Relaxed point defects in SnZn19Te20 (I-4)

Each is one defect in a periodic cell, named by the atoms that it adds and removes. Nearby atoms may have rearranged, and its site needn't be the most stable one. Unless it was free, the lattice is the bulk crystal's, which may come from another functional.

Zn in place of one Te atom (Sn2Te39Zn39, charge +2), loosely relaxed in r2SCAN+rVV10:
80
Lattice="0 0 12.2866 13.6955 0 0 0 13.6955 0" pbc="T T T"
Zn 1.318 9.596 0.011
Sn 0.316 0.102 0.185
Te 6.202 2.059 1.535
Te 10.304 3.383 1.509
Te 0.71 4.735 1.514
Te 4.778 6.211 1.521
Te 8.896 7.527 1.518
Te 12.998 8.86 1.542
Te 3.348 10.394 1.51
Te 7.52 11.677 1.478
Te 11.58 12.95 1.525
Zn 2.533 0.802 1.84
Zn 5.458 4.129 2.99
Zn 9.651 5.468 2.991
Zn 4.041 8.288 2.998
Zn 8.267 9.642 2.97
Zn 10.957 1.341 3.051
Zn 0.02 6.814 3.075
Zn 12.313 10.894 3.078
Zn 6.863 13.685 3.067
Zn 2.739 12.358 3.191
Zn 1.369 2.946 3.28
Te 6.104 9.148 4.406
Te 7.601 4.623 4.459
Te 8.927 0.635 4.592
Te 13.025 2.001 4.585
Te 3.498 3.439 4.645
Te 11.649 6.135 4.577
Te 2.073 7.525 4.596
Te 10.259 10.239 4.595
Te 0.659 11.626 4.604
Te 4.812 13.059 4.631
Zn 8.221 2.658 6.14
Zn 12.293 4.085 6.114
Sn 6.774 6.865 6.141
Zn 11.016 8.205 6.1
Zn 1.391 9.581 6.135
Zn 9.586 12.288 6.124
Zn 4.101 1.362 6.189
Zn 2.663 5.471 6.151
Zn 5.485 11.011 6.169
Zn 0 13.659 6.152
Te 11.622 12.999 7.639
Te 2.041 0.668 7.673
Te 6.165 2.027 7.687
Te 10.247 3.413 7.65
Te 0.618 4.777 7.657
Te 13.031 8.898 7.657
Te 3.444 10.248 7.665
Te 7.543 11.625 7.687
Te 9.075 7.568 7.801
Te 4.566 6.015 7.919
Zn 10.878 1.329 9.141
Zn 12.239 10.938 9.148
Zn 1.347 2.735 9.162
Zn 13.666 6.841 9.208
Zn 2.75 12.305 9.176
Zn 6.818 13.664 9.217
Zn 5.488 3.975 9.315
Zn 9.608 5.417 9.263
Zn 4.047 8.241 9.284
Zn 8.209 9.618 9.269
Te 12.942 2.073 10.649
Te 0.645 11.576 10.65
Te 8.873 0.688 10.717
Te 3.35 3.405 10.776
Te 7.523 4.792 10.77
Te 11.651 6.137 10.772
Te 1.995 7.545 10.783
Te 6.138 8.906 10.753
Te 10.276 10.262 10.768
Te 4.74 13.022 10.765
Zn 9.544 12.328 12.214
Zn 4.175 1.437 12.27
Zn 8.248 2.74 12.265
Zn 12.329 4.083 12.275
Zn 2.749 5.503 12.281
Zn 6.841 6.865 12.28
Zn 10.949 8.195 12.283
Zn 5.451 10.963 12.277

Zn in place of one Te atom (Sn2Te39Zn39, charge -2), relaxed in r2SCAN+rVV10:
80
Lattice="0 0 12.2866 13.6955 0 0 0 13.6955 0" pbc="T T T"
Zn 10.949 8.236 0
Zn 9.653 12.401 0.062
Sn 1.366 0.472 1.056
Te 6.102 1.955 1.383
Te 10.341 3.358 1.476
Te 0.654 4.792 1.539
Te 4.758 6.122 1.504
Te 8.872 7.521 1.518
Te 12.986 8.945 1.529
Te 3.339 10.261 1.459
Te 7.51 11.67 1.461
Te 11.722 13.048 1.491
Zn 3.365 1.118 2.53
Zn 2.457 12.419 2.812
Zn 1.236 2.521 2.851
Zn 3.988 8.217 2.946
Zn 5.392 3.973 2.95
Zn 9.622 5.407 2.95
Zn 13.646 6.861 3.013
Zn 8.184 9.635 2.993
Zn 12.232 11.021 3.048
Zn 10.955 1.269 3.06
Zn 6.812 13.682 3.057
Te 7.591 4.41 4.32
Te 6 9.17 4.387
Te 8.889 0.586 4.595
Te 12.96 2.057 4.622
Te 3.354 3.451 4.582
Te 11.591 6.158 4.572
Te 2.013 7.523 4.569
Te 10.221 10.213 4.594
Te 0.627 11.613 4.603
Te 4.711 13.035 4.572
Sn 6.916 6.822 6.031
Zn 4.045 1.395 6.119
Zn 8.211 2.608 6.142
Zn 12.244 4.094 6.118
Zn 2.657 5.495 6.142
Zn 11.013 8.217 6.14
Zn 1.365 9.591 6.101
Zn 9.594 12.264 6.137
Zn 13.661 13.682 6.128
Zn 5.456 11.034 6.171
Te 0.603 4.777 7.641
Te 3.412 10.261 7.646
Te 2.022 0.673 7.662
Te 6.122 2.046 7.662
Te 10.207 3.426 7.675
Te 13.048 8.904 7.666
Te 7.533 11.629 7.688
Te 11.612 12.999 7.671
Te 4.61 6.114 7.808
Te 9.133 7.633 7.904
Zn 11.001 1.399 9.225
Zn 1.267 2.725 9.211
Zn 13.66 6.827 9.194
Zn 12.373 10.962 9.226
Zn 2.659 12.272 9.214
Zn 6.823 13.694 9.211
Zn 5.421 4.042 9.263
Zn 9.611 5.447 9.286
Zn 4.039 8.25 9.253
Zn 8.239 9.666 9.324
Te 8.899 0.684 10.714
Te 3.364 3.38 10.74
Te 7.502 4.775 10.75
Te 6.143 8.891 10.75
Te 4.766 12.973 10.682
Te 13.032 1.943 10.763
Te 11.653 6.148 10.792
Te 1.992 7.528 10.757
Te 10.297 10.331 10.802
Te 0.622 11.745 10.757
Zn 12.396 4.02 12.188
Zn 1.288 9.669 12.164
Zn 3.751 1.193 12.264
Zn 8.253 2.725 12.276
Zn 2.682 5.444 12.257
Zn 6.815 6.827 12.276
Zn 5.418 10.954 12.265

Zn in place of one Te atom (Sn2Te39Zn39, charge -4), relaxed in r2SCAN+rVV10:
80
Lattice="0 0 12.2866 13.6955 0 0 0 13.6955 0" pbc="T T T"
Zn 8.249 2.681 0.013
Zn 6.883 6.806 0.038
Zn 5.418 10.938 0.009
Zn 9.613 12.295 0.011
Zn 2.531 5.245 0.271
Sn 13.494 2.157 1.335
Te 10.358 3.352 1.38
Zn 0.56 4.756 1.41
Te 6.178 1.98 1.464
Te 4.854 6.127 1.535
Te 8.976 7.488 1.513
Te 3.335 10.197 1.451
Te 7.507 11.639 1.469
Te 11.642 12.916 1.474
Te 13.019 8.851 1.582
Te 2.356 0.735 1.782
Zn 9.835 5.387 2.944
Zn 0.115 6.497 2.885
Zn 10.978 1.255 3.009
Zn 1.704 3.4 2.99
Zn 5.605 4.062 3.002
Zn 4.077 8.191 3.005
Zn 8.267 9.591 2.969
Zn 12.238 10.913 2.996
Zn 2.728 12.218 3.041
Zn 6.821 13.658 3.064
Te 7.831 4.418 4.348
Te 6.091 9.24 4.397
Te 8.915 0.522 4.582
Te 13.017 1.997 4.627
Te 11.7 6.145 4.624
Te 2.075 7.53 4.593
Te 10.253 10.155 4.61
Te 0.64 11.598 4.564
Te 4.763 13.036 4.619
Te 3.656 3.577 4.754
Sn 6.513 6.662 5.883
Zn 4.096 1.383 6.143
Zn 8.271 2.543 6.124
Zn 12.296 4.04 6.109
Zn 1.38 9.574 6.089
Zn 9.596 12.201 6.126
Zn 13.663 13.653 6.119
Zn 2.747 5.587 6.233
Zn 10.919 8.102 6.157
Zn 5.457 11.067 6.195
Te 2.051 0.651 7.639
Te 0.654 4.787 7.635
Te 8.783 7.498 7.638
Te 13.009 8.892 7.636
Te 6.198 1.994 7.669
Te 10.235 3.377 7.659
Te 3.417 10.265 7.665
Te 7.544 11.593 7.709
Te 11.623 12.912 7.651
Te 4.558 6.112 8.074
Zn 10.969 1.305 9.15
Zn 1.378 2.734 9.174
Zn 9.512 5.443 9.158
Zn 0.038 6.868 9.191
Zn 2.602 12.249 9.227
Zn 6.865 13.658 9.238
Zn 5.453 3.941 9.31
Zn 8.178 9.532 9.253
Zn 12.442 10.933 9.259
Zn 3.964 8.314 9.382
Te 12.991 2.06 10.572
Te 11.55 6.274 10.598
Te 8.928 0.643 10.722
Te 10.266 10.26 10.701
Te 4.767 12.931 10.678
Te 3.416 3.321 10.77
Te 7.525 4.738 10.762
Te 1.996 7.48 10.848
Te 6.148 8.872 10.804
Te 0.613 11.793 10.837
Zn 12.566 4.355 12.065
Zn 4.091 1.259 12.24
Zn 1.204 9.622 12.158
Zn 11.022 8.262 12.28

Zn in place of one Te atom (Sn2Te39Zn39, charge +1, atomic moments summing to 0.5 μB), loosely relaxed in r2SCAN+rVV10:
80
Lattice="0 0 12.2866 13.6955 0 0 0 13.6955 0" pbc="T T T"
Zn 12.377 4.063 0.002
Zn 10.952 8.195 0.004
Zn 1.33 9.601 0.016
Sn 0.405 0.106 0.189
Te 6.155 2.051 1.462
Te 10.325 3.373 1.498
Te 4.762 6.214 1.518
Te 8.89 7.524 1.516
Te 13.004 8.854 1.55
Te 3.316 10.47 1.528
Te 7.523 11.692 1.478
Te 11.617 12.96 1.54
Te 0.738 4.654 1.561
Zn 2.535 0.807 1.818
Zn 6.821 0.032 3.034
Zn 5.453 4.095 2.956
Zn 9.65 5.451 2.981
Zn 4.005 8.32 2.958
Zn 8.246 9.645 2.97
Zn 10.953 1.332 3.06
Zn 0.028 6.782 3.06
Zn 12.301 10.893 3.089
Zn 2.622 12.471 3.234
Zn 1.386 2.734 3.273
Te 7.606 4.567 4.417
Te 6.066 9.159 4.375
Te 8.906 0.62 4.575
Te 12.983 2.007 4.629
Te 3.484 3.448 4.631
Te 11.644 6.135 4.576
Te 2.063 7.527 4.581
Te 10.249 10.221 4.603
Te 4.792 13.072 4.627
Te 0.615 11.603 4.659
Zn 8.232 2.645 6.13
Zn 12.286 4.093 6.134
Zn 2.673 5.478 6.135
Sn 6.84 6.873 6.119
Zn 11.019 8.195 6.125
Zn 5.481 11.021 6.147
Zn 9.586 12.285 6.114
Zn 4.113 1.391 6.172
Zn 1.387 9.557 6.15
Zn 13.668 13.663 6.173
Te 2.046 0.668 7.655
Te 6.176 2.047 7.685
Te 10.243 3.418 7.661
Te 0.631 4.776 7.654
Te 13.039 8.888 7.683
Te 3.446 10.247 7.654
Te 7.545 11.625 7.672
Te 11.603 12.997 7.662
Te 4.579 6.074 7.87
Te 9.13 7.589 7.873
Zn 10.887 1.34 9.156
Zn 1.379 2.736 9.161
Zn 13.679 6.824 9.222
Zn 12.244 10.94 9.166
Zn 2.77 12.306 9.163
Zn 6.838 13.672 9.205
Zn 5.492 4.035 9.279
Zn 9.637 5.418 9.287
Zn 4.046 8.247 9.288
Zn 8.213 9.645 9.285
Te 12.974 2.06 10.649
Te 0.662 11.576 10.644
Te 8.884 0.698 10.725
Te 3.388 3.418 10.737
Te 4.77 13.022 10.717
Te 7.533 4.801 10.767
Te 11.677 6.125 10.802
Te 2.003 7.533 10.8
Te 6.133 8.923 10.765
Te 10.278 10.283 10.793
Zn 9.573 12.362 12.249
Zn 4.01 1.367 12.261
Zn 8.238 2.744 12.282
Zn 2.74 5.46 12.283
Zn 6.823 6.862 12.278
Zn 5.435 10.995 12.281

Zn in place of one Te atom (Sn2Te39Zn39, charge -3, atomic moments summing to 0.5 μB), relaxed in r2SCAN+rVV10:
80
Lattice="0 0 12.2866 13.6955 0 0 0 13.6955 0" pbc="T T T"
Zn 3.755 1.189 0.014
Zn 10.948 8.234 0
Zn 9.637 12.392 0.066
Sn 1.394 0.484 1.069
Te 6.125 1.958 1.374
Te 10.355 3.358 1.464
Te 0.668 4.803 1.547
Te 4.76 6.107 1.499
Te 8.873 7.514 1.521
Te 12.979 8.953 1.533
Te 3.334 10.248 1.467
Te 7.492 11.666 1.464
Te 11.698 13.043 1.492
Zn 3.447 1.151 2.588
Zn 2.468 12.451 2.806
Zn 1.262 2.504 2.85
Zn 5.378 3.941 2.944
Zn 9.628 5.391 2.948
Zn 3.989 8.193 2.944
Zn 13.651 6.873 3.011
Zn 8.175 9.626 2.991
Zn 6.805 0.005 3.056
Zn 10.955 1.274 3.061
Zn 12.233 11.029 3.053
Te 7.58 4.428 4.312
Te 6.001 9.141 4.395
Te 8.891 0.591 4.596
Te 12.957 2.062 4.624
Te 3.348 3.454 4.583
Te 11.594 6.154 4.566
Te 2.007 7.532 4.573
Te 10.217 10.212 4.59
Te 0.632 11.611 4.609
Te 4.714 13.055 4.561
Zn 4.053 1.4 6.109
Zn 8.183 2.617 6.131
Zn 12.231 4.088 6.125
Zn 2.62 5.469 6.13
Sn 6.895 6.812 6.053
Zn 11.019 8.216 6.129
Zn 1.38 9.596 6.115
Zn 5.449 11.068 6.146
Zn 9.592 12.265 6.137
Zn 13.664 13.684 6.121
Te 2.026 0.674 7.66
Te 6.119 2.042 7.679
Te 10.186 3.429 7.664
Te 0.575 4.776 7.659
Te 13.05 8.896 7.657
Te 3.428 10.257 7.655
Te 7.538 11.616 7.686
Te 11.616 12.994 7.662
Te 4.568 6.117 7.811
Te 9.156 7.648 7.907
Zn 11.005 1.406 9.207
Zn 1.267 2.724 9.212
Zn 13.656 6.828 9.199
Zn 12.384 10.954 9.214
Zn 2.657 12.27 9.212
Zn 6.834 13.674 9.212
Zn 5.413 4.055 9.26
Zn 9.608 5.454 9.276
Zn 4.036 8.25 9.264
Zn 8.242 9.67 9.328
Te 8.916 0.676 10.7
Te 3.368 3.374 10.739
Te 7.507 4.784 10.737
Te 4.766 12.977 10.677
Te 13.023 1.948 10.755
Te 11.649 6.145 10.794
Te 1.985 7.528 10.763
Te 6.145 8.895 10.754
Te 10.305 10.328 10.799
Te 0.616 11.74 10.752
Zn 12.42 4.025 12.196
Zn 1.284 9.67 12.167
Zn 8.25 2.717 12.266
Zn 2.683 5.439 12.251
Zn 6.814 6.826 12.275
Zn 5.394 10.956 12.26

Sn in place of one Te atom (Sn3Te39Zn38, charge -2), relaxed in r2SCAN+rVV10:
80
Lattice="0 0 12.2866 13.6955 0 0 0 13.6955 0" pbc="T T T"
Zn 3.869 1.181 0.031
Zn 6.865 6.829 0.013
Zn 10.957 8.316 0.02
Zn 1.395 9.512 0.017
Zn 8.229 2.716 0.056
Zn 12.41 4.226 0.061
Zn 9.602 12.422 0.136
Sn 1.79 0.594 1.365
Te 6.102 1.945 1.417
Te 10.356 3.378 1.511
Te 4.804 6.117 1.507
Te 8.92 7.539 1.538
Te 3.389 10.264 1.519
Te 7.478 11.664 1.509
Te 0.721 4.835 1.613
Te 13.003 8.97 1.576
Te 11.371 12.947 1.984
Zn 1.327 2.545 2.922
Zn 5.387 3.959 2.941
Zn 4.05 8.196 2.948
Zn 2.58 12.452 2.921
Zn 9.648 5.432 2.993
Zn 8.237 9.641 3.013
Zn 6.801 0.015 3.083
Zn 13.686 6.889 3.063
Zn 10.896 1.454 3.277
Zn 12.317 10.89 3.278
Te 7.572 4.463 4.314
Te 6.077 9.101 4.404
Te 3.372 3.4 4.551
Te 11.625 6.147 4.6
Te 2.066 7.562 4.575
Te 4.716 13.051 4.564
Te 8.835 0.634 4.703
Te 13.006 2.095 4.683
Te 10.221 10.17 4.705
Te 0.702 11.625 4.687
Zn 2.71 5.465 6.04
Zn 4.098 1.395 6.11
Sn 6.993 6.827 6.113
Zn 5.525 11.066 6.079
Zn -0.001 0.013 6.153
Zn 8.16 2.694 6.175
Zn 12.291 4.107 6.178
Zn 11.014 8.156 6.197
Zn 1.422 9.594 6.161
Zn 9.653 12.297 6.183
Te 0.685 4.846 7.608
Te 3.547 10.219 7.604
Te 2.075 0.685 7.676
Te 6.13 2.069 7.717
Te 10.188 3.5 7.663
Te 13.075 8.866 7.66
Te 7.574 11.646 7.692
Te 11.676 13.038 7.73
Te 4.618 6.116 7.78
Te 9.195 7.665 8.023
Zn 1.474 2.828 9.124
Zn 2.919 12.297 9.095
Zn 6.93 0.018 9.227
Zn 10.975 1.47 9.179
Zn 0.032 6.837 9.23
Zn 12.412 10.935 9.188
Zn 5.461 4.1 9.278
Zn 4.109 8.238 9.271
Zn 9.654 5.461 9.356
Zn 8.297 9.73 9.371
Te 13.003 2.451 10.521
Te 0.933 11.338 10.501
Te 4.875 12.982 10.691
Te 8.986 0.717 10.767
Te 3.454 3.362 10.765
Te 7.548 4.773 10.789
Te 11.687 6.254 10.835
Te 2.077 7.459 10.79
Te 6.198 8.898 10.778
Te 10.37 10.435 10.847
Sn 13.267 13.553 12.008
Zn 2.743 5.389 12.281
Zn 5.425 10.943 12.282

Sn in place of one Te atom (Sn3Te39Zn38, charge -1, atomic moments summing to 0.6 μB), loosely relaxed in r2SCAN+rVV10:
80
Lattice="0 0 12.2866 13.6955 0 0 0 13.6955 0" pbc="T T T"
Sn 0.022 0.005 0.038
Zn 8.242 2.746 0.031
Zn 12.403 4.168 0.035
Zn 6.851 6.821 0.005
Zn 10.948 8.26 0.015
Zn 1.367 9.528 0.006
Zn 9.545 12.391 0.05
Te 6.148 1.97 1.412
Te 10.354 3.386 1.502
Te 4.801 6.114 1.515
Te 8.902 7.525 1.532
Te 3.379 10.251 1.516
Te 7.482 11.661 1.505
Sn 2.171 0.733 1.641
Te 0.706 4.834 1.59
Te 12.99 8.947 1.558
Te 11.442 12.97 1.779
Zn 5.389 3.963 2.95
Zn 1.328 2.675 3.037
Zn 9.64 5.435 2.997
Zn 4.043 8.181 2.969
Zn 8.222 9.624 3.006
Zn 2.659 12.359 3.013
Zn 6.802 0.01 3.067
Zn 13.667 6.881 3.068
Zn 10.903 1.418 3.203
Zn 12.301 10.909 3.196
Te 7.576 4.465 4.318
Te 6.062 9.108 4.412
Te 3.396 3.454 4.608
Te 11.617 6.148 4.602
Te 2.044 7.554 4.583
Te 4.763 13.033 4.614
Te 8.854 0.622 4.656
Te 12.982 2.079 4.662
Te 10.227 10.191 4.659
Te 0.677 11.62 4.654
Zn 13.686 0.004 6.14
Zn 4.097 1.399 6.113
Zn 8.17 2.678 6.147
Zn 2.697 5.494 6.099
Sn 7.003 6.831 6.102
Zn 5.527 11.038 6.131
Zn 9.612 12.287 6.149
Zn 12.273 4.099 6.162
Zn 11.019 8.179 6.175
Zn 1.409 9.596 6.151
Te 0.652 4.822 7.629
Te 3.502 10.238 7.63
Te 2.056 0.691 7.662
Te 6.135 2.062 7.698
Te 10.193 3.467 7.667
Te 13.072 8.887 7.671
Te 7.574 11.635 7.697
Te 11.639 13.021 7.682
Te 4.633 6.14 7.785
Te 9.208 7.66 8.003
Zn 1.434 2.803 9.144
Zn 2.824 12.303 9.112
Zn 6.885 0.004 9.204
Zn 10.919 1.407 9.161
Zn 0.018 6.836 9.222
Zn 12.316 10.939 9.167
Zn 5.457 4.098 9.252
Zn 9.648 5.453 9.334
Zn 4.106 8.248 9.271
Zn 8.252 9.697 9.348
Te 12.983 2.268 10.58
Te 0.786 11.451 10.575
Te 8.928 0.714 10.747
Te 3.434 3.389 10.747
Te 4.829 12.969 10.673
Te 7.537 4.781 10.764
Te 11.691 6.203 10.819
Te 2.061 7.489 10.774
Te 6.179 8.899 10.785
Te 10.324 10.375 10.831
Zn 3.992 1.245 12.241
Zn 2.744 5.424 12.283
Zn 5.422 10.949 12.283

Sn in place of one Zn atom (Sn3Te40Zn37, charge +2), loosely relaxed in r2SCAN+rVV10:
80
Lattice="0 0 12.2866 13.6955 0 0 0 13.6955 0" pbc="T T T"
Zn 2.718 5.525 0.015
Zn 1.316 9.56 0.006
Zn 5.456 10.871 0.043
Te 10.372 3.398 1.486
Te 0.705 4.792 1.539
Te 4.784 6.189 1.503
Te 8.902 7.543 1.507
Te 12.988 8.908 1.55
Te 3.365 10.295 1.519
Te 7.484 11.66 1.507
Te 6.375 2.138 1.694
Te 11.454 12.94 1.68
Te 2.292 0.746 2.008
Zn 9.665 5.475 2.936
Zn 4.046 8.236 3.011
Zn 8.259 9.62 3.001
Zn 10.945 1.389 3.116
Zn 5.354 4.178 3.064
Zn 13.682 6.852 3.059
Zn 12.303 10.897 3.13
Zn 6.886 13.634 3.142
Zn 1.343 2.891 3.23
Zn 2.817 12.183 3.262
Te 7.6 4.582 4.378
Te 6.127 9.048 4.465
Te 12.993 2.05 4.641
Te 11.621 6.132 4.556
Te 2.05 7.547 4.577
Te 10.244 10.226 4.628
Te 0.655 11.622 4.642
Te 8.922 0.643 4.652
Te 3.437 3.498 4.697
Te 4.854 13.01 4.695
Zn 8.179 2.674 6.14
Zn 12.265 4.105 6.12
Zn 2.673 5.538 6.149
Sn 6.825 6.781 6.142
Zn 10.988 8.169 6.088
Zn 1.362 9.569 6.134
Zn 13.684 13.687 6.149
Zn 4.094 1.383 6.151
Zn 5.53 10.972 6.203
Zn 9.632 12.291 6.151
Te 10.189 3.463 7.618
Te 0.614 4.845 7.612
Te 13.006 8.863 7.621
Te 3.458 10.198 7.618
Te 2.055 0.676 7.658
Te 6.15 2.029 7.687
Te 7.584 11.621 7.696
Te 11.644 13.009 7.677
Te 9.044 7.596 7.816
Te 4.591 6.097 7.9
Zn 10.862 1.394 9.098
Zn 1.324 2.781 9.059
Zn 12.278 10.896 9.124
Zn 2.724 12.248 9.074
Zn 5.594 4.044 9.24
Zn 13.669 6.862 9.209
Zn 6.89 13.676 9.184
Zn 9.636 5.45 9.255
Zn 4.058 8.278 9.318
Zn 8.229 9.65 9.303
Te 12.896 2.299 10.497
Te 0.72 11.421 10.541
Te 3.364 3.594 10.585
Te 4.819 12.807 10.613
Te 8.896 0.695 10.731
Te 7.569 4.787 10.772
Te 11.642 6.227 10.77
Te 2.007 7.535 10.779
Te 6.171 8.876 10.77
Te 10.293 10.319 10.773
Zn 12.371 4.175 12.248
Sn 0.073 0.063 12.277
Sn 4.18 1.385 12.284
Zn 8.324 2.755 12.262
Zn 6.868 6.834 12.285
Zn 10.948 8.264 12.284
Zn 9.529 12.344 12.274

Sn in place of one Zn atom (Sn3Te40Zn37, charge +1, atomic moments summing to 0.7 μB), loosely relaxed in r2SCAN+rVV10:
80
Lattice="0 0 12.2866 13.6955 0 0 0 13.6955 0" pbc="T T T"
Sn 0.092 0.087 0.006
Zn 2.715 5.538 0.013
Zn 6.864 6.813 0.002
Zn 10.947 8.261 0.001
Zn 1.309 9.593 0.007
Zn 5.46 10.859 0.025
Te 10.38 3.393 1.485
Te 4.785 6.174 1.51
Te 8.902 7.535 1.508
Te 3.359 10.307 1.512
Te 7.491 11.67 1.489
Te 0.71 4.786 1.552
Te 12.988 8.909 1.551
Te 6.384 2.114 1.689
Te 11.469 12.948 1.685
Te 2.248 0.748 2.058
Zn 9.658 5.458 2.941
Zn 4.042 8.239 2.99
Zn 8.248 9.627 2.986
Zn 10.942 1.39 3.126
Zn 5.389 4.149 3.062
Zn 13.677 6.843 3.056
Zn 12.307 10.897 3.132
Zn 6.888 13.641 3.141
Zn 1.342 2.891 3.267
Zn 2.811 12.194 3.271
Te 7.622 4.57 4.383
Te 6.098 9.11 4.412
Te 11.614 6.14 4.554
Te 2.049 7.536 4.556
Te 10.248 10.204 4.615
Te 8.931 0.626 4.663
Te 12.976 2.067 4.663
Te 3.45 3.51 4.702
Te 0.658 11.607 4.657
Te 4.853 13.022 4.703
Zn 8.168 2.671 6.132
Zn 12.228 4.118 6.131
Sn 6.858 6.831 6.135
Zn 10.999 8.17 6.106
Zn 1.375 9.543 6.128
Zn 9.656 12.267 6.14
Zn 13.691 13.692 6.146
Zn 4.095 1.396 6.156
Zn 2.676 5.546 6.152
Zn 5.532 10.976 6.195
Te 10.167 3.468 7.632
Te 0.595 4.862 7.592
Te 13.022 8.87 7.627
Te 3.459 10.182 7.602
Te 2.052 0.683 7.658
Te 6.144 2.044 7.701
Te 7.61 11.598 7.676
Te 11.651 13.008 7.677
Te 4.579 6.118 7.88
Te 9.114 7.607 7.873
Zn 1.315 2.807 9.043
Zn 10.859 1.397 9.096
Zn 12.281 10.899 9.132
Zn 2.731 12.235 9.051
Zn 13.673 6.864 9.214
Zn 6.903 13.66 9.153
Zn 5.516 4.064 9.252
Zn 9.629 5.449 9.292
Zn 4.052 8.262 9.314
Zn 8.243 9.643 9.318
Te 12.892 2.309 10.487
Te 0.72 11.445 10.538
Te 4.858 12.71 10.527
Te 3.299 3.614 10.599
Te 8.896 0.698 10.722
Te 7.543 4.767 10.769
Te 11.655 6.22 10.789
Te 1.997 7.561 10.793
Te 6.177 8.848 10.768
Te 10.3 10.331 10.79
Sn 4.165 1.33 12.252
Zn 8.316 2.75 12.275
Zn 12.382 4.171 12.26
Zn 9.541 12.365 12.276
